Relaxed structures: amorphous Si55K30P15 oxide

A learned potential made each cell by melting and quenching, and DFT then relaxed it at 0 K.

A cell of the glass, with its volume free (K12O63P6Si21), relaxed in r2SCAN+rVV10:
102
Lattice="11.6069 0 0 0 11.6069 0 0 0 11.6069" pbc="T T T"
O 9.013 6.933 0.012
Si 7.584 3.408 0.135
O 8.987 4.209 0.149
K 1.292 7.715 0.213
O 9.439 10.985 0.417
O 11.272 5.569 0.456
P 8.065 7.995 0.542
O 0.529 2.119 0.584
O 4.882 2.231 0.836
Si 9.744 5.574 0.829
Si 1.794 1.278 0.903
O 6.697 7.563 0.892
O 3.723 5.73 1.294
O 1.519 11.305 1.384
O 7.06 3.286 1.7
O 8.784 8.795 1.737
O 3.929 10.652 1.742
Si 8.798 10.454 1.786
O 7.273 10.975 2.021
Si 5.63 2.646 2.166
K 4.621 8.186 2.232
O 2.569 1.903 2.265
O 9.316 5.705 2.348
P 2.552 10.517 2.295
K 11.417 3.785 2.517
O 2.04 9.139 2.577
Si 3.861 5.105 2.716
O 4.786 3.771 2.956
O 9.708 10.959 3.036
O 5.856 1.358 3.136
O 2.358 4.816 3.431
Si 6.549 11.544 3.385
Si 2.278 1.347 3.748
K 7.178 5.39 3.652
O 2.49 11.327 3.703
O 4.59 6.131 3.82
O 0.686 1.635 4.044
O 5.625 10.416 4.04
K 9.654 7.484 4.253
O 7.812 0.16 4.437
P 9.244 11.175 4.544
O 0.25 5.558 4.602
O 6.941 8.081 4.639
P 1.698 5.374 4.75
O 10.04 0.804 5.023
O 3.094 2.02 4.961
O 2.465 6.706 5.055
Si 5.901 9.164 5.078
Si 4.111 6.866 5.19
O 4.383 8.461 5.175
K 1.468 9.134 5.315
O 9.434 9.951 5.313
Si 11.552 1.262 5.428
O 2.129 4.358 5.83
O 0.794 0.074 6.147
Si 3.028 3.032 6.237
O 6.945 4.819 6.171
O 11.425 2.538 6.396
O 4.523 3.5 6.544
O 4.659 6.146 6.501
O 6.265 9.895 6.508
Si 5.536 4.767 6.832
K 10.357 5.241 7.335
O 0.907 6.615 7.258
K 7.363 7.342 7.387
O 2.199 2.406 7.476
O 11.272 9.963 7.581
Si 0.635 11.232 7.747
Si 0.587 2.496 7.891
O 2.554 8.366 7.852
O 4.304 10.327 7.918
O 9.715 7.767 7.963
P 5.858 10.277 7.972
O 6.376 0.089 8.208
P 1.567 7.229 8.434
O 0.118 0.992 8.453
O 5.589 4.859 8.49
O 1.966 10.819 8.51
Si 10.713 8.78 8.586
O 6.717 2.442 8.847
Si 3.065 9.646 8.8
O 0.107 3.611 8.852
O 6.318 9.231 8.923
O 0.483 8.103 9.244
O 2.29 6.406 9.446
Si 5.82 3.632 9.5
Si 6.896 1.006 9.68
O 10.2 9.731 9.846
O 8.154 11.511 9.817
O 4.382 3.003 9.99
O 3.349 9.201 10.268
O 5.454 0.659 10.466
K 10.31 2.055 10.516
K 4.677 6.669 10.487
Si 8.949 10.362 10.577
K 1.613 4.318 10.848
O 6.523 4.277 10.829
Si 4.359 1.728 11.019
O 7.647 1.93 11.071
O 7.963 9.115 11.052
O 2.863 1.209 11.256
K 5.428 9.933 11.417

A cell of the glass, with its volume free (K10O62P6Si21), relaxed in r2SCAN+rVV10:
99
Lattice="11.4355 0 0 0 11.4355 0 0 0 11.4355" pbc="T T T"
O 4.117 10.493 0.093
O 1.662 3.034 0.285
K 9.484 5.496 0.389
O 2.619 7.624 0.402
O 1.965 0.498 0.721
O 0.339 8.975 0.688
K 5.462 3.779 0.943
P 1.592 4.539 0.893
Si 10.149 8.828 0.944
K 6.576 8.23 0.971
O 8.892 3.026 1.251
Si 3.162 10.989 1.315
Si 1.375 1.865 1.395
O 2.939 4.87 1.431
Si 1.671 8.416 1.437
O 9.714 10.375 1.519
O 11.231 1.672 1.575
O 0.358 4.615 1.717
O 2.516 9.678 1.998
Si 9.896 2.362 2.236
O 10.073 7.848 2.286
O 4.019 0.412 2.365
O 1.212 7.411 2.633
O 2.138 2.166 2.785
O 9.186 0.945 2.868
P 9.538 10.873 2.988
Si 3.634 1.716 3.328
Si 11.178 7.315 3.337
O 5.073 8.093 3.341
O 4.815 2.725 3.426
O 10.374 3.173 3.583
O 10.992 10.797 3.62
O 8.524 10.148 3.764
O 10.699 5.887 3.874
K 3.695 5.286 4.041
K 6.655 0.489 4.169
Si 10.13 4.503 4.443
O 8.48 4.606 4.563
O 11.304 8.32 4.615
O 4.419 10.163 4.649
P 4.926 8.619 4.715
O 3.276 1.023 4.782
Si 0.171 9.875 4.847
O 1.713 10.321 4.907
Si 3.155 10.949 5.294
K 0.561 1.818 5.367
O 6.128 4.956 5.404
O 3.56 8.002 5.365
P 7.544 4.997 5.746
O 6.005 8.549 5.724
O 2.617 3.741 5.848
O 10.756 4.302 5.91
O 9.28 1.367 6.125
O 8.109 6.367 6.211
O 10.87 10.311 6.208
K 5.001 2.665 6.336
O 6.993 0.445 6.855
O 7.885 3.976 6.901
Si 3.275 7.814 6.95
O 3.264 11.067 6.903
P 8.395 0.833 7.182
O 1.706 8.251 7.204
O 9.052 8.546 7.22
O 3.685 6.326 7.307
Si 2.18 3.589 7.361
Si 11.025 4.822 7.433
Si 8.88 6.97 7.527
Si 10.03 9.802 7.478
O 10.341 6.295 7.629
O 1.498 2.221 7.774
O 1.125 4.861 7.806
O 4.091 8.848 7.953
O 9.102 11.044 7.983
K 6.681 9.418 8.098
Si 8.573 3.472 8.308
Si 3.486 10.33 8.307
O 8.337 1.864 8.432
O 10.148 3.796 8.363
O 3.511 3.946 8.363
Si 4.121 5.412 8.576
O 11.088 9.387 8.62
O 5.725 5.367 8.675
Si 1.144 8.78 8.652
O 7.948 6.706 8.805
O 2.079 10.069 9.086
O 4.498 11.211 9.195
O 7.848 4.176 9.547
O 1.259 7.545 9.645
K 0.676 1.067 9.71
Si 7.008 5.616 9.656
O 3.583 6.185 9.899
Si 2.228 6.67 10.595
O 6.418 10.396 10.584
P 5.201 11.26 10.643
O 1.307 5.395 11.011
K 8.124 0.982 11.138
O 5.372 1.237 11.066
O 6.754 5.954 11.152
O 9.219 8.343 11.246

A cell of the glass, with its volume free (K12O63P6Si21), relaxed in r2SCAN+rVV10:
102
Lattice="11.52 0 0 0 11.52 0 0 0 11.52" pbc="T T T"
O 7.898 6.636 0.287
O 1.838 11.305 0.375
P 0.229 0.025 0.499
K 4.834 1.679 0.48
O 6.302 4.576 0.55
Si 10.904 4.475 0.659
O 11.079 10.224 0.655
K 8.69 9.391 0.825
P 2.565 9.984 0.925
O 4.029 10.648 1.17
O 9.498 4.841 1.423
O 11.509 1.067 1.522
O 2.733 2.825 1.653
Si 8.681 6.246 1.713
O 0.479 4.353 1.864
O 8.537 0.662 1.981
Si 6.309 4.678 2.183
O 2.021 9.573 2.248
O 9.533 7.406 2.318
O 6.218 11.306 2.26
K 0.82 7.201 2.378
O 6.747 3.156 2.622
Si 1.736 3.548 2.608
Si 4.788 10.647 2.622
O 7.429 5.739 2.678
O 4.901 5.092 2.824
K 9.903 2.604 3.01
P 7.639 11.503 2.951
O 4.94 9.142 3.159
K 11.047 10.252 3.369
O 2.377 4.788 3.508
O 8.126 10.226 3.531
O 4.042 0.067 3.7
O 0.941 2.68 3.814
Si 3.763 5.483 3.924
O 3.536 7.087 3.87
O 7.257 1.019 4.103
Si 6.778 2.574 4.143
Si 4.157 8.462 4.424
O 1.537 0.167 4.572
O 5.298 2.764 4.749
K 8.744 7.981 4.802
O 0.15 8.09 4.806
Si 3.047 11.171 4.922
Si 0.872 1.588 4.994
O 7.9 3.402 5.001
O 3.093 9.552 5.023
O 10.814 1.288 5.344
O 4.258 5.049 5.415
O 5.242 8.189 5.58
Si 4.936 3.7 6.041
P 0.699 7.646 6.128
O 6.193 10.623 6.136
O 1.872 6.723 6.16
O 3.464 0.396 6.295
O 1.554 2.152 6.344
O 8.746 0.007 6.408
Si 9.901 1.112 6.707
Si 7.723 3.252 6.67
O 6.851 1.779 6.752
Si 5.743 9.162 6.817
Si 7.167 0.195 6.851
O 6.269 4.12 6.858
K 0.475 4.53 6.854
O 3.88 2.981 7
O 9.215 2.531 7.066
O 11.046 7.092 7.063
O 7.193 8.413 7.128
O 0.91 8.91 7.135
Si 2.913 1.675 7.203
O 8.478 4.709 7.493
O 9.602 8.963 7.827
O 10.842 0.668 7.95
K 3.945 6.501 8.042
O 4.785 9.135 8.051
Si 11.158 8.553 8.193
Si 8.203 8.398 8.357
O 7.013 11.372 8.413
O 2.673 1.339 8.701
P 8.731 5.354 8.818
O 8.437 6.842 8.814
K 2.637 10.287 8.854
O 10.259 5.224 9.128
O 11.452 9.915 9.144
O 1.211 5.41 9.299
Si 10.737 11.334 9.336
O 11.277 7.516 9.537
O 7.718 9.189 9.676
P 11.502 6.027 9.823
Si 7.62 10.859 9.804
O 9.197 11.325 9.832
O 7.917 4.738 9.969
O 5.755 6.382 10.099
O 0.004 0.599 10.541
K 1.724 2.718 10.638
K 5.23 8.844 10.706
Si 6.836 5.691 10.965
O 6.812 11.298 11.057
O 10.777 3.321 11.159
K 8.564 2.075 11.329
O 2.707 9.004 11.339
O 11.293 5.921 11.353
